Relaxed structures from a DFT study of these cases:
- Sn on In's site near the interface of amorphous HfO2 on amorphous In2O3
- Sn on In's site with added H near the interface of amorphous HfO2 on amorphous In2O3

They can include metastable forms and reference structures, such as a clean host or a free molecule. Learned potentials proposed many of the starting structures, and made any amorphous part.

A periodic cell (HHf40In51O158Sn, charge +2), relaxed in HSE06:
251
Lattice="11 0 0 0 11 0 0 0 26.2338" pbc="T T T"
O 10.881 9.508 0.042
Hf 5.549 5.527 0.329
O 9.519 7.188 0.319
Hf 7.719 8.136 0.255
O 5.793 9.473 0.308
O 10.978 4.546 0.42
O 3.846 6.466 0.531
In 9.829 0.243 0.635
O 1.057 0.862 0.576
In 1.77 5.681 0.619
O 7.737 0.864 0.746
O 2.713 3.681 1.003
O 2.737 9.718 1.122
In 5.731 0.362 1.406
In 0.763 2.899 1.415
In 4.226 8.32 1.362
O 3.79 1.297 1.612
O 6.51 7.141 1.627
O 8.654 9.354 1.711
O 9.917 1.967 1.913
In 10.731 8.352 1.919
In 7.953 2.841 2.025
O 5.573 4.638 2.106
O 1.496 7.245 2.095
In 2.121 0.181 2.462
O 6.117 2.047 2.633
In 4.206 3.103 2.692
O 1.005 4.76 2.902
O 8.261 4.659 3.146
O 0.235 10.177 3.108
O 1.361 1.968 3.307
O 5.665 10.239 3.28
In 6.532 5.964 3.418
O 4.22 7.597 3.352
In 7.505 9.247 3.382
In 10.176 5.357 3.624
In 2.377 6.478 3.79
O 10.053 7.448 3.751
In 10.307 1.454 3.944
O 8.271 1.963 4.077
O 3.486 4.559 4.169
O 7.207 7.59 4.478
O 2.708 10.588 4.519
In 6.353 0.994 4.562
O 4.354 2.071 4.643
In 1.584 3.628 4.653
O 10.431 3.448 4.803
In 4.25 9.1 4.819
O 7.897 10.433 5.019
In 0.835 9.616 5.061
In 8.259 3.66 5.35
O 2.263 8.056 5.315
O 6.381 5.076 5.379
O 1.275 5.602 5.575
In 8.989 7.547 5.629
O 10.74 0.481 5.711
O 9.222 5.516 5.706
In 4.781 3.784 5.8
In 3.231 0.929 6.118
O 6.712 2.48 6.17
O 5.146 10.806 6.163
O 1.847 2.581 6.437
O 10.409 8.895 6.494
O 4.707 8.017 6.588
In 9.045 10.57 6.685
In 10.765 4.913 6.99
In 2.595 6.721 6.982
In 6.04 6.407 7.054
O 4.198 5.289 7.232
O 7.621 7.893 7.199
In 0.359 1.594 7.542
O 4.246 2.421 7.452
O 9.73 3.103 7.519
O 1.935 10.926 7.588
In 6.046 1.424 7.797
In 5.784 9.418 7.799
O 7.462 10.822 8.109
O 1.561 5.019 8.152
O 10.161 6.455 8.314
O 10.188 0.073 8.416
In 2.955 3.611 8.532
O 7.298 5.227 8.6
In 0.416 9.242 8.577
O 1.821 7.694 8.656
O 4.758 0.014 8.944
In 8.349 7.15 9.032
O 5.889 7.752 9.09
In 8.712 3.495 9.347
O 1.524 2.178 9.38
O 6.657 2.447 9.53
In 2.699 0.355 9.555
In 0.702 6.027 9.747
O 9.589 8.834 9.715
H 3.328 7.869 9.972
In 8.718 10.813 10.005
O 10.39 4.397 10.128
In 6.012 4.528 10.091
O 4.04 4.184 10.184
O 1.354 10.023 10.376
O 9.311 1.819 10.643
In 5.645 0.843 10.747
O 6.633 9.961 10.8
O 3.634 7.955 10.896
Sn 5.796 8.079 11.047
In 0.356 2.856 11.111
O 7.818 7.339 11.13
O 3.685 1.073 11.27
O 7.682 4.28 11.365
O 0.49 7.203 11.45
O 1.672 4.84 11.501
O 5.568 6.084 11.563
In 9.662 8.255 11.813
In 1.868 8.752 11.899
In 3.643 5.283 12.011
O 8.957 10.245 12.082
O 6.735 1.182 12.42
In 8.282 2.599 12.445
In 7.572 5.89 12.719
O 1.113 1.721 12.752
O 10.216 3.671 12.877
In 3.163 2.104 12.972
In 0.203 5.509 12.954
O 5.774 8.627 12.995
O 4.471 3.669 13.135
In 7.081 10.268 13.197
O 9.43 6.752 13.319
O 0.163 9.017 13.312
O 3.102 9.142 13.479
In 10.16 10.767 13.718
O 3.695 6.23 13.94
O 9.28 1.578 14.021
O 7.232 3.367 14.231
O 1.535 4.056 14.223
Hf 0.177 2.647 14.543
O 6.513 5.919 14.473
O 3.714 0.964 14.591
Hf 4.442 8.077 14.645
O 8.794 9.328 14.656
O 0.686 6.412 14.808
In 2.234 10.451 14.816
Hf 5.448 4.144 14.867
O 6.919 0.282 15.124
O 0.515 0.549 15.13
Hf 10.428 7.953 15.196
Hf 2.404 5.495 15.488
O 6.193 8.38 15.567
Hf 7.996 2.13 15.671
O 9.706 3.538 15.701
O 1.179 8.864 15.727
O 3.599 3.86 15.893
O 3.841 9.722 16.06
Hf 4.939 0.583 16.226
O 9.086 6.434 16.169
O 5.922 2.528 16.287
O 3.384 7.179 16.263
Hf 7.072 6.799 16.408
O 0.988 2.454 16.55
Hf 8.061 9.971 16.523
O 9.201 0.697 16.588
O 5.734 5.254 16.692
O 9.909 9.02 16.941
Hf 9.367 4.707 17.283
Hf 0.148 0.849 17.428
O 1.799 5.059 17.371
Hf 2.328 8.544 17.354
O 8.053 3.172 17.512
O 6.291 10.737 17.49
O 3.638 1.119 17.613
Hf 2.606 3.137 17.65
O 7.501 8.329 17.68
O 1.415 10.37 17.944
Hf 6.28 3.947 18.064
O 0.762 7.455 18.101
O 7.637 5.59 18.259
O 4.432 3.394 18.565
O 10.632 4.46 18.746
O 8.544 10.238 18.829
O 1.511 1.693 18.939
O 10.084 1.566 19.031
Hf 10.127 8.602 18.961
Hf 6.582 9.649 19.141
O 3.2 9.05 19.172
Hf 1.248 5.816 19.341
Hf 2.931 0.145 19.408
O 5.813 7.856 19.479
O 2.154 3.894 19.628
O 3.165 6.281 19.593
O 9.02 7.263 19.884
O 4.978 10.724 19.917
Hf 0.242 2.944 20.136
O 6.135 4.464 20.104
Hf 7.138 6.408 20.241
O 10.553 9.976 20.346
Hf 8.963 0.564 20.433
Hf 4.106 3.653 20.538
O 7.227 1.794 20.604
O 0.445 7.503 20.572
Hf 4.019 7.678 20.552
O 3.672 1.689 20.797
O 0.298 4.932 21.147
O 7.212 10.239 21.059
O 1.972 10.729 21.235
O 9.614 2.454 21.34
O 8.445 5.136 21.284
Hf 5.653 0.765 21.545
O 5.462 6.63 21.54
Hf 7.454 3.491 21.847
Hf 0.871 9.107 21.805
Hf 9.901 6.543 21.854
O 1.117 2.477 21.98
O 3.212 4.704 21.979
O 7.807 7.564 22.026
O 5.389 2.842 22.145
O 2.763 8.07 22.076
O 9.307 0.122 22.392
O 10.01 8.517 22.667
O 4.279 10.936 22.747
Hf 2.509 1.083 22.819
Hf 8.045 9.553 22.91
Hf 1.334 4.455 22.994
O 0.691 6.48 23.134
O 6.465 4.784 23.202
Hf 10.25 1.768 23.282
Hf 6.458 6.809 23.399
O 6.793 0.311 23.53
O 8.231 2.769 23.517
Hf 4.44 4.4 23.63
O 6.15 8.841 23.637
O 0.842 0.576 23.798
O 3.024 2.821 23.824
O 9.284 6.251 23.929
O 1.14 9.019 23.881
O 10.783 3.639 23.983
O 4.554 6.434 24.012
Hf 2.603 7.299 24.052
O 2.499 5.216 24.482
Hf 5.025 10.306 24.555
Hf 10.457 7.867 24.726
O 8.569 8.996 24.821
O 3.158 0.458 24.877
O 9.384 1.11 25.023
O 3.5 8.929 24.951
Hf 7.455 1.75 25.104
In 9.434 4.68 25.3
O 6.891 6.57 25.42
O 4.993 3.896 25.523
O 5.505 1.124 25.599
O 1.232 7.283 25.612
Hf 1.769 10.153 25.557
In 3.575 2.26 25.89
O 7.891 3.562 26.195

A periodic cell (HHf40In51O158Sn, charge +2), relaxed in HSE06:
251
Lattice="11 0 0 0 11 0 0 0 26.2338" pbc="T T T"
O 10.875 9.516 0.033
Hf 7.724 8.125 0.249
O 9.53 7.177 0.299
O 5.791 9.448 0.325
O -0.001 4.555 0.435
Hf 5.615 5.492 0.366
In 1.809 5.675 0.537
O 3.905 6.429 0.537
In 9.832 0.249 0.629
O 1.056 0.868 0.579
O 7.744 0.868 0.749
O 2.728 3.675 1.007
O 2.718 9.724 1.104
In 4.182 8.312 1.319
In 5.745 0.343 1.415
In 0.778 2.903 1.418
O 3.804 1.285 1.622
O 6.604 7.078 1.649
O 8.658 9.335 1.713
O 9.927 1.968 1.917
In 10.739 8.334 1.899
In 7.965 2.833 2.049
O 1.513 7.231 2.041
O 5.611 4.596 2.143
In 2.124 0.174 2.458
O 6.138 2.016 2.657
In 4.224 3.075 2.709
O 1.046 4.773 2.939
O 8.321 4.644 3.133
O 0.237 10.167 3.102
O 1.382 1.964 3.306
O 4.211 7.607 3.317
O 5.68 10.221 3.293
In 6.615 5.898 3.442
In 7.496 9.189 3.37
In 10.205 5.345 3.655
In 2.394 6.45 3.731
O 10.085 7.452 3.772
In 10.328 1.434 3.933
O 8.293 1.945 4.116
O 3.523 4.524 4.191
O 7.207 7.554 4.506
O 2.699 10.563 4.525
In 6.381 0.951 4.571
O 4.376 2.011 4.661
In 1.607 3.612 4.668
O 10.461 3.425 4.792
In 4.255 9.069 4.817
In 0.83 9.579 5.045
O 7.902 10.374 5.021
O 2.269 8.017 5.283
O 6.458 4.998 5.409
In 8.343 3.59 5.464
O 1.305 5.572 5.604
In 8.995 7.543 5.641
O 10.738 0.464 5.708
O 9.271 5.514 5.734
In 4.842 3.711 5.804
In 3.226 0.887 6.126
O 6.734 2.397 6.211
O 5.122 10.706 6.181
O 1.86 2.574 6.456
O 10.425 8.892 6.526
O 4.692 7.909 6.591
In 9.033 10.571 6.685
In 2.714 6.641 6.885
In 10.8 4.956 7.05
In 6.09 6.333 7.084
O 4.253 5.197 7.225
O 7.633 7.848 7.229
In 0.35 1.604 7.52
O 4.238 2.353 7.468
O 9.684 3.128 7.45
O 1.899 10.9 7.595
In 6.027 1.356 7.83
In 5.762 9.342 7.83
O 7.445 10.759 8.131
O 1.635 5.093 8.181
O 10.151 0.126 8.411
O 10.237 6.505 8.388
In 2.982 3.602 8.537
O 1.915 7.767 8.541
O 7.322 5.192 8.614
In 0.37 9.306 8.568
O 4.737 10.954 8.963
In 8.363 7.138 9.078
O 5.88 7.7 9.129
H 2.608 8.002 9.18
In 8.688 3.438 9.333
O 1.523 2.171 9.363
O 6.641 2.398 9.55
In 2.694 0.363 9.552
O 9.599 8.869 9.706
In 0.709 5.913 9.836
O 10.438 4.273 9.998
In 8.675 10.802 10.016
In 6.03 4.485 10.13
O 4.043 4.25 10.167
O 1.467 9.897 10.327
O 9.303 1.785 10.64
In 5.607 0.788 10.783
O 6.55 9.893 10.861
In 0.345 2.811 11.124
O 7.867 7.343 11.141
O 3.62 7.577 11.115
Sn 5.693 7.999 11.105
O 3.656 1.115 11.263
O 7.766 4.257 11.318
O 0.495 7.19 11.426
O 1.669 4.81 11.535
O 5.708 6.002 11.627
In 9.695 8.262 11.817
In 1.973 8.65 11.906
In 3.652 5.464 11.953
O 8.951 10.241 12.074
O 6.742 1.146 12.413
In 8.266 2.578 12.435
In 7.647 5.871 12.714
O 1.113 1.72 12.764
O 10.214 3.672 12.849
In 3.155 2.188 12.966
In 0.224 5.496 13.004
O 4.448 3.747 13.086
O 5.804 8.567 13.067
In 7.081 10.227 13.198
O 9.482 6.758 13.34
O 0.188 9.033 13.285
O 3.132 9.154 13.514
In 10.167 10.777 13.7
O 9.27 1.587 14.011
O 3.865 6.168 14.059
O 7.184 3.386 14.175
O 1.504 4.077 14.262
O 6.666 5.938 14.519
O 3.703 1.012 14.575
Hf 0.155 2.653 14.556
O 8.792 9.342 14.648
Hf 4.462 8.105 14.705
Hf 5.418 4.249 14.814
O 0.761 6.483 14.782
In 2.242 10.49 14.8
O 6.9 0.307 15.116
O 0.501 0.564 15.128
Hf 10.455 7.987 15.194
Hf 2.429 5.517 15.515
Hf 7.959 2.176 15.641
O 9.676 3.582 15.663
O 6.196 8.41 15.663
O 1.189 8.907 15.713
O 3.594 3.869 15.895
O 3.841 9.769 16.068
Hf 4.929 0.625 16.212
O 9.162 6.485 16.212
O 5.905 2.581 16.263
O 3.357 7.219 16.298
Hf 7.116 6.821 16.42
Hf 8.059 10.023 16.513
O 9.168 0.76 16.575
O 0.943 2.469 16.563
O 5.706 5.324 16.68
O 9.96 9.165 16.914
Hf 9.373 4.721 17.278
Hf 0.116 0.847 17.425
O 1.782 5.076 17.374
Hf 2.292 8.579 17.363
O 8.031 3.209 17.486
O 6.27 10.741 17.479
O 3.638 1.161 17.615
Hf 2.586 3.148 17.65
O 7.645 8.357 17.711
O 1.442 10.419 17.928
Hf 6.248 3.986 18.02
O 0.714 7.487 18.089
O 7.636 5.612 18.238
O 4.41 3.432 18.559
O 10.621 4.472 18.754
O 8.518 10.312 18.821
O 1.498 1.714 18.94
Hf 10.033 8.615 18.907
O 10.074 1.586 19.036
Hf 6.577 9.673 19.133
O 3.182 9.078 19.175
Hf 1.225 5.841 19.342
Hf 2.922 0.174 19.397
O 5.814 7.866 19.421
O 2.14 3.915 19.633
O 3.144 6.306 19.581
O 9.006 7.254 19.899
O 4.972 10.738 19.916
Hf 0.236 2.96 20.138
O 6.128 4.478 20.084
Hf 7.125 6.414 20.229
O 10.526 9.962 20.299
Hf 8.954 0.589 20.437
Hf 4.098 3.676 20.534
Hf 4.014 7.705 20.52
O 7.22 1.806 20.616
O 0.433 7.492 20.569
O 3.669 1.71 20.794
O 7.204 10.249 21.06
O 0.284 4.936 21.157
O 1.944 10.761 21.227
O 9.607 2.471 21.348
O 8.429 5.145 21.281
Hf 5.642 0.782 21.541
O 5.459 6.662 21.509
Hf 7.442 3.506 21.849
Hf 9.89 6.549 21.843
Hf 0.85 9.117 21.76
O 1.107 2.491 21.99
O 3.201 4.718 21.986
O 7.795 7.576 22.031
O 2.755 8.099 22.04
O 5.379 2.86 22.145
O 9.319 0.128 22.391
O 10.004 8.524 22.651
O 4.271 10.949 22.747
Hf 2.498 1.097 22.82
Hf 8.045 9.562 22.905
Hf 1.325 4.466 22.997
O 0.698 6.495 23.128
O 6.447 4.807 23.195
Hf 10.243 1.788 23.287
Hf 6.428 6.832 23.384
O 6.79 0.33 23.536
O 8.22 2.788 23.524
Hf 4.432 4.412 23.634
O 6.146 8.861 23.638
O 0.84 0.607 23.825
O 3.021 2.833 23.83
O 1.135 9.048 23.846
O 9.299 6.256 23.928
O 10.779 3.655 23.999
O 4.519 6.458 23.952
Hf 2.594 7.325 24.006
O 2.485 5.232 24.503
Hf 5.022 10.32 24.55
Hf 10.461 7.877 24.703
O 8.573 9 24.815
O 3.16 0.467 24.878
O 3.495 8.937 24.942
O 9.376 1.13 25.027
Hf 7.451 1.767 25.108
In 9.441 4.706 25.326
O 6.869 6.583 25.405
O 5.007 3.899 25.522
Hf 1.755 10.165 25.534
O 5.508 1.119 25.616
O 1.247 7.323 25.592
In 3.586 2.261 25.894
O 7.879 3.591 26.215

A periodic cell (HHf40In52O158, charge +1), relaxed in r2SCAN:
251
Lattice="11 0 0 0 11 0 0 0 26.2338" pbc="T T T"
O 7.789 3.721 0.018
O 10.887 9.507 -0.002
O 9.566 7.137 0.232
Hf 7.73 8.118 0.21
Hf 5.801 5.37 0.345
O 5.835 9.403 0.313
In 1.896 5.649 0.447
O 0.022 4.584 0.455
O 4.053 6.313 0.46
In 9.825 0.243 0.636
O 1.063 0.858 0.582
O 7.731 0.911 0.749
O 2.742 3.665 0.999
O 2.749 9.722 1.086
In 4.145 8.222 1.213
In 5.741 0.309 1.418
In 0.784 2.918 1.451
O 3.802 1.265 1.609
O 6.766 6.965 1.589
O 8.706 9.365 1.625
In 10.818 8.286 1.835
O 9.926 1.984 1.917
O 1.671 7.233 1.942
In 7.948 2.865 2.093
O 5.646 4.541 2.151
In 2.135 0.164 2.463
O 6.134 1.98 2.664
In 4.219 3.056 2.706
O 1.08 4.783 2.952
O 0.255 10.141 3.069
O 8.28 4.668 3.214
O 4.406 7.469 3.226
O 1.416 1.967 3.333
In 7.583 9.226 3.314
O 5.702 10.192 3.292
In 6.489 5.967 3.455
In 2.492 6.378 3.648
In 10.212 5.336 3.655
O 10.088 7.444 3.679
In 10.335 1.406 3.943
O 8.303 1.952 4.115
O 3.538 4.522 4.191
O 7.176 7.627 4.47
O 2.748 10.544 4.508
In 6.417 0.954 4.588
O 4.395 2.048 4.641
O 10.461 3.413 4.743
In 1.594 3.631 4.728
In 4.336 9.032 4.704
O 2.348 7.968 5.039
In 0.861 9.494 5.011
O 7.991 10.408 4.956
O 6.466 5.076 5.424
In 8.36 3.631 5.461
In 8.95 7.534 5.579
O 10.814 0.44 5.717
O 1.29 5.567 5.674
In 4.878 3.757 5.815
O 9.323 5.531 5.788
In 3.294 0.929 6.064
O 6.747 2.455 6.21
O 5.214 10.789 6.176
O 10.378 8.836 6.413
O 1.845 2.589 6.538
O 4.725 7.971 6.516
In 9.064 10.528 6.679
In 2.707 6.783 6.878
In 6.064 6.374 7.128
In 10.825 5.038 7.17
O 4.222 5.246 7.216
O 7.668 7.859 7.219
O 4.261 2.394 7.436
O 9.676 3.133 7.407
In 0.296 1.591 7.548
O 2.138 10.883 7.53
H 2.21 9.826 7.557
In 6.022 1.346 7.805
In 5.751 9.348 7.847
O 1.986 8.418 7.889
O 7.458 10.77 8.094
O 1.711 5.266 8.275
O 10.222 10.995 8.41
In 2.951 3.611 8.491
O 10.322 6.674 8.521
O 7.333 5.162 8.605
In 0.158 8.902 8.63
O 4.707 10.946 8.974
In 8.255 7.135 9.139
O 5.921 7.644 9.082
In 8.65 3.418 9.298
O 1.52 2.087 9.352
O 6.627 2.383 9.544
In 2.633 0.238 9.631
O 10.502 4.185 9.816
O 9.432 8.852 9.788
In 0.741 5.831 9.98
In 8.62 10.8 10.018
In 6.008 4.473 10.142
O 4.014 4.122 10.188
O 1.321 9.814 10.356
O 9.299 1.769 10.614
In 5.575 0.805 10.783
O 6.626 9.976 10.856
In 0.314 2.751 11.107
In 5.615 7.972 11.145
O 7.874 7.257 11.222
O 3.474 7.376 11.206
O 3.601 0.989 11.337
O 7.822 4.25 11.259
O 0.402 7.131 11.503
O 1.623 4.682 11.603
O 5.692 5.868 11.71
In 9.612 8.246 11.9
In 1.941 8.584 11.917
In 3.631 5.386 11.976
O 8.956 10.28 12.107
In 8.244 2.583 12.415
O 6.656 1.232 12.461
O 1.032 1.643 12.793
O 10.193 3.648 12.814
In 7.614 5.809 12.768
In 3.086 2.161 12.973
O 4.401 3.693 13.13
In 0.17 5.473 13.074
O 5.781 8.635 13.17
In 7.053 10.277 13.164
O 0.163 9.006 13.327
O 9.447 6.743 13.46
O 3.104 9.065 13.559
In 10.189 10.806 13.681
O 9.227 1.605 14.02
O 7.178 3.532 14.149
O 3.945 6.092 14.163
O 1.472 4.058 14.301
O 3.651 1.011 14.596
Hf 0.121 2.64 14.587
O 6.648 6.051 14.594
Hf 4.511 8.1 14.738
O 8.776 9.357 14.675
Hf 5.355 4.335 14.821
O 0.769 6.502 14.804
In 2.227 10.458 14.798
O 6.865 0.359 15.12
O 0.478 0.553 15.167
Hf 10.445 8.013 15.211
Hf 7.911 2.239 15.607
O 9.659 3.652 15.628
Hf 2.414 5.533 15.552
O 1.188 8.892 15.734
O 6.196 8.472 15.821
O 3.558 3.87 15.929
O 3.846 9.773 16.078
Hf 4.905 0.637 16.2
O 5.876 2.627 16.241
O 9.194 6.547 16.279
O 3.342 7.214 16.348
Hf 7.12 6.855 16.467
Hf 8.04 10.089 16.5
O 9.111 0.845 16.569
O 0.876 2.459 16.599
O 5.668 5.373 16.724
O 10.021 9.389 16.911
Hf 9.378 4.743 17.279
Hf 0.065 0.792 17.424
O 1.721 5.076 17.386
Hf 2.268 8.565 17.386
O 8.018 3.244 17.465
O 6.237 10.753 17.486
O 3.634 1.189 17.625
Hf 2.545 3.142 17.658
O 7.817 8.392 17.763
O 1.485 10.441 17.908
Hf 6.223 4 18.012
O 0.645 7.507 18.089
O 7.635 5.626 18.245
O 4.381 3.453 18.557
O 10.589 4.473 18.783
Hf 9.924 8.643 18.828
O 8.471 10.406 18.821
O 10.05 1.597 19.045
O 1.473 1.706 18.96
Hf 6.562 9.704 19.138
O 3.171 9.089 19.187
O 5.827 7.866 19.341
Hf 2.91 0.187 19.381
Hf 1.191 5.851 19.352
O 3.124 6.31 19.541
O 2.116 3.92 19.645
O 9.04 7.218 19.896
O 4.958 10.754 19.917
Hf 0.218 2.959 20.141
O 6.122 4.476 20.082
Hf 7.138 6.416 20.199
O 10.492 9.94 20.25
Hf 8.932 0.619 20.443
Hf 4.084 3.686 20.529
Hf 4.018 7.7 20.477
O 7.199 1.819 20.606
O 0.483 7.457 20.6
O 3.656 1.724 20.798
O 7.184 10.263 21.071
O 0.269 4.931 21.179
O 1.916 10.785 21.214
O 8.422 5.151 21.277
O 9.57 2.509 21.363
Hf 5.62 0.799 21.545
O 5.471 6.674 21.458
Hf 0.845 9.12 21.708
Hf 7.445 3.512 21.844
Hf 9.898 6.546 21.825
O 1.078 2.49 22.001
O 3.188 4.736 21.98
O 7.797 7.607 21.997
O 2.783 8.116 22.006
O 5.367 2.869 22.159
O 9.329 0.145 22.393
O 10.019 8.539 22.619
O 4.26 10.934 22.739
Hf 2.469 1.087 22.823
Hf 8.061 9.57 22.893
Hf 1.317 4.46 23.007
O 0.706 6.498 23.149
O 6.445 4.82 23.178
Hf 10.225 1.82 23.307
Hf 6.431 6.845 23.339
O 6.791 0.359 23.544
O 8.202 2.821 23.544
Hf 4.439 4.414 23.621
O 6.161 8.873 23.629
O 2.996 2.838 23.816
O 1.17 9.079 23.797
O 0.815 0.635 23.857
O 9.294 6.279 23.883
O 4.512 6.473 23.866
O 10.766 3.686 24.027
Hf 2.617 7.339 23.955
O 2.5 5.237 24.512
Hf 5.033 10.319 24.538
Hf 10.491 7.887 24.658
O 8.609 9.018 24.789
O 3.154 0.451 24.856
O 9.351 1.172 25.047
O 3.529 8.91 24.953
Hf 7.416 1.8 25.116
O 6.902 6.587 25.336
In 9.437 4.8 25.375
O 5.045 3.833 25.478
Hf 1.76 10.148 25.529
O 5.495 1.092 25.621
O 1.292 7.369 25.569
In 3.573 2.243 25.882

A periodic cell (HHf40In52O158, charge +1), relaxed in r2SCAN:
251
Lattice="11 0 0 0 11 0 0 0 26.2338" pbc="T T T"
O 7.794 3.7 0.009
O 10.881 9.507 0.005
O 9.551 7.138 0.237
Hf 7.727 8.123 0.211
O 5.832 9.42 0.303
Hf 5.751 5.395 0.354
O 0.012 4.588 0.456
In 1.873 5.668 0.472
O 4.017 6.344 0.488
In 9.822 0.244 0.626
O 1.064 0.855 0.578
O 7.727 0.908 0.749
O 2.739 3.674 1.001
O 2.753 9.715 1.088
In 4.184 8.248 1.252
In 5.74 0.319 1.415
In 0.783 2.916 1.437
O 3.8 1.27 1.608
O 6.717 7.018 1.619
O 8.7 9.357 1.641
O 9.923 1.987 1.897
In 10.788 8.308 1.861
O 1.616 7.245 1.973
In 7.944 2.856 2.085
O 5.636 4.551 2.153
In 2.137 0.161 2.458
O 6.123 1.988 2.672
In 4.209 3.056 2.718
O 1.086 4.788 2.949
O 0.247 10.155 3.088
O 8.293 4.664 3.183
O 1.412 1.966 3.317
O 4.353 7.499 3.26
In 7.555 9.171 3.316
O 5.698 10.178 3.273
In 6.531 5.931 3.464
In 10.213 5.329 3.659
In 2.462 6.405 3.668
O 10.055 7.438 3.696
In 10.329 1.396 3.913
O 8.296 1.934 4.108
O 3.543 4.525 4.208
O 7.172 7.59 4.508
O 2.748 10.545 4.495
In 6.403 0.924 4.578
O 4.368 2.007 4.656
O 10.457 3.403 4.72
In 1.596 3.617 4.713
In 4.329 9.037 4.746
O 7.973 10.371 4.954
O 2.329 7.978 5.132
In 0.88 9.56 5.051
O 6.485 5.018 5.428
In 8.378 3.591 5.482
In 8.98 7.53 5.601
O 10.784 0.453 5.699
O 1.277 5.555 5.656
In 4.886 3.7 5.816
O 9.328 5.515 5.799
In 3.26 0.888 6.116
O 6.748 2.399 6.208
O 5.189 10.711 6.155
O 1.853 2.649 6.547
O 4.71 7.907 6.545
O 10.412 8.855 6.455
In 9.051 10.548 6.665
In 2.756 6.638 6.827
In 6.101 6.331 7.124
In 10.826 5.003 7.186
O 4.269 5.172 7.235
O 7.681 7.847 7.225
O 9.679 3.102 7.397
In 0.36 1.538 7.54
O 4.259 2.343 7.455
O 1.994 10.909 7.514
In 6.021 1.312 7.813
H 2.467 8.981 7.832
In 5.788 9.301 7.842
O 2.026 8.152 8.091
O 7.45 10.745 8.086
O 1.724 5.244 8.263
O 10.177 0.014 8.412
In 2.953 3.58 8.504
O 10.355 6.699 8.498
O 7.354 5.142 8.602
In 0.153 8.995 8.609
O 4.706 10.892 8.947
In 8.287 7.118 9.143
O 5.944 7.605 9.086
In 8.659 3.393 9.289
O 1.515 2.111 9.376
In 2.623 0.24 9.546
O 6.629 2.356 9.545
O 10.497 4.211 9.794
O 9.438 8.853 9.793
In 0.755 5.853 9.963
In 8.606 10.796 10.025
In 6.017 4.459 10.14
O 4.023 4.108 10.193
O 1.333 9.796 10.306
O 9.303 1.766 10.62
In 5.559 0.769 10.77
O 6.63 9.957 10.842
In 0.313 2.777 11.104
In 5.627 7.952 11.143
O 7.889 7.239 11.222
O 3.482 7.372 11.207
O 3.582 0.951 11.293
O 7.825 4.236 11.252
O 0.409 7.136 11.501
O 1.622 4.692 11.589
O 5.699 5.853 11.714
In 9.616 8.249 11.901
In 1.946 8.59 11.898
In 3.634 5.38 11.974
O 8.947 10.28 12.112
O 6.639 1.216 12.447
In 8.233 2.568 12.408
O 1.039 1.664 12.792
O 10.188 3.659 12.808
In 7.629 5.792 12.767
In 3.103 2.13 12.934
O 4.386 3.684 13.13
In 0.177 5.483 13.069
O 5.778 8.63 13.165
In 7.047 10.272 13.17
O 0.167 9.019 13.319
O 9.453 6.75 13.463
O 3.098 9.069 13.549
In 10.179 10.807 13.689
O 9.226 1.61 14.015
O 7.169 3.519 14.137
O 3.952 6.091 14.166
O 1.458 4.081 14.305
O 3.658 1.004 14.579
Hf 0.122 2.65 14.579
O 6.666 6.035 14.594
Hf 4.502 8.105 14.734
O 8.771 9.357 14.677
Hf 5.35 4.333 14.816
O 0.776 6.519 14.8
In 2.221 10.461 14.789
O 6.864 0.36 15.117
O 0.477 0.561 15.164
Hf 10.443 8.014 15.211
Hf 7.909 2.243 15.606
O 9.653 3.654 15.626
Hf 2.412 5.538 15.553
O 1.182 8.902 15.736
O 6.188 8.466 15.813
O 3.553 3.87 15.928
O 3.839 9.777 16.073
Hf 4.9 0.641 16.195
O 5.872 2.63 16.238
O 9.197 6.55 16.283
O 3.336 7.222 16.345
Hf 7.117 6.854 16.462
Hf 8.037 10.091 16.502
O 9.109 0.846 16.566
O 0.873 2.467 16.596
O 5.662 5.375 16.72
O 10.016 9.389 16.912
Hf 9.375 4.744 17.279
Hf 0.064 0.799 17.42
O 1.72 5.083 17.389
Hf 2.263 8.572 17.387
O 8.012 3.246 17.465
O 6.229 10.752 17.481
O 3.628 1.191 17.618
Hf 2.542 3.147 17.657
O 7.808 8.394 17.76
O 1.48 10.446 17.911
Hf 6.218 4.004 18.011
O 0.643 7.513 18.095
O 7.629 5.629 18.244
O 4.377 3.454 18.558
O 10.586 4.476 18.784
Hf 9.918 8.645 18.828
O 8.463 10.409 18.818
O 10.048 1.599 19.042
O 1.47 1.711 18.958
Hf 6.555 9.706 19.136
O 3.168 9.091 19.19
O 5.821 7.869 19.349
Hf 2.906 0.191 19.381
Hf 1.188 5.856 19.356
O 2.111 3.924 19.646
O 3.123 6.309 19.551
O 9.035 7.219 19.897
O 4.954 10.761 19.913
Hf 0.215 2.962 20.141
O 6.116 4.482 20.082
Hf 7.132 6.42 20.201
O 10.484 9.94 20.252
Hf 8.928 0.621 20.44
Hf 4.077 3.692 20.53
Hf 4.013 7.703 20.485
O 7.194 1.822 20.604
O 0.478 7.458 20.608
O 3.649 1.729 20.798
O 7.178 10.264 21.069
O 0.265 4.935 21.182
O 1.911 10.786 21.213
O 8.416 5.154 21.28
O 9.567 2.511 21.359
Hf 5.615 0.803 21.544
O 5.468 6.678 21.47
Hf 0.839 9.124 21.714
Hf 7.439 3.514 21.842
Hf 9.891 6.549 21.828
O 1.074 2.494 22.003
O 3.183 4.741 21.985
O 7.792 7.61 21.998
O 2.775 8.113 22.013
O 5.362 2.872 22.158
O 9.323 0.147 22.39
O 10.012 8.542 22.625
O 4.254 10.937 22.736
Hf 2.465 1.09 22.825
Hf 8.053 9.574 22.892
Hf 1.311 4.465 23.013
O 6.442 4.818 23.185
O 0.689 6.497 23.163
Hf 10.222 1.82 23.302
Hf 6.437 6.841 23.348
O 6.784 0.358 23.538
O 8.198 2.817 23.538
Hf 4.433 4.418 23.623
O 6.159 8.87 23.634
O 2.992 2.84 23.82
O 1.162 9.076 23.801
O 0.81 0.634 23.851
O 9.271 6.284 23.888
O 4.516 6.473 23.886
O 10.758 3.686 24.028
Hf 2.615 7.34 23.965
O 2.493 5.242 24.517
Hf 5.029 10.324 24.536
Hf 10.484 7.887 24.664
O 8.601 9.024 24.794
O 3.148 0.453 24.858
O 3.526 8.916 24.942
O 9.346 1.167 25.039
Hf 7.416 1.804 25.114
In 9.426 4.798 25.374
O 6.89 6.585 25.36
O 5.028 3.854 25.49
Hf 1.762 10.14 25.533
O 5.491 1.105 25.616
O 1.288 7.378 25.577
In 3.567 2.247 25.884
